Relaxed crystal structures

SrAl2O4 (P6322), relaxed in r2SCAN+rVV10:
{"group": "P6_322", "cell": {"a": 5.081, "c": 8.661}, "sites": [["Sr", "2b", 0, 0, 0.25], ["Al", "4f", "1/3", "2/3", 0.0514], ["O", "2c", "1/3", "2/3", 0.25], ["O", "6g", 0.665, 0, 0]]}

SrGa2O4 (P6322), relaxed in r2SCAN+rVV10:
{"group": "P6_322", "cell": {"a": 5.211, "c": 8.817}, "sites": [["Sr", "2b", 0, 0, 0.25], ["Ga", "4f", "1/3", "2/3", 0.0458], ["O", "2c", "1/3", "2/3", 0.25], ["O", "6g", 0.6846, 0, 0]]}

BaGa2O4 (P6322), relaxed in r2SCAN+rVV10:
{"group": "P6_322", "cell": {"a": 5.286, "c": 9.099}, "sites": [["Ba", "2b", 0, 0, 0.25], ["Ga", "4f", "1/3", "2/3", 0.0499], ["O", "2c", "1/3", "2/3", 0.25], ["O", "6g", 0.6711, 0, 0]]}

RaAl2O4 (P6322), relaxed in r2SCAN+rVV10:
{"group": "P6_322", "cell": {"a": 5.251, "c": 8.96}, "sites": [["Ra", "2b", 0, 0, 0.25], ["Al", "4f", "1/3", "2/3", 0.0548], ["O", "2c", "1/3", "2/3", 0.25], ["O", "6g", 0.6382, 0, 0]]}

CaAl2O4 (P6322), relaxed in r2SCAN+rVV10:
{"group": "P6_322", "cell": {"a": 5.019, "c": 8.454}, "sites": [["Ca", "2b", 0, 0, 0.25], ["Al", "4f", "1/3", "2/3", 0.0487], ["O", "2c", "1/3", "2/3", 0.25], ["O", "6g", 0.6762, 0, 0]]}
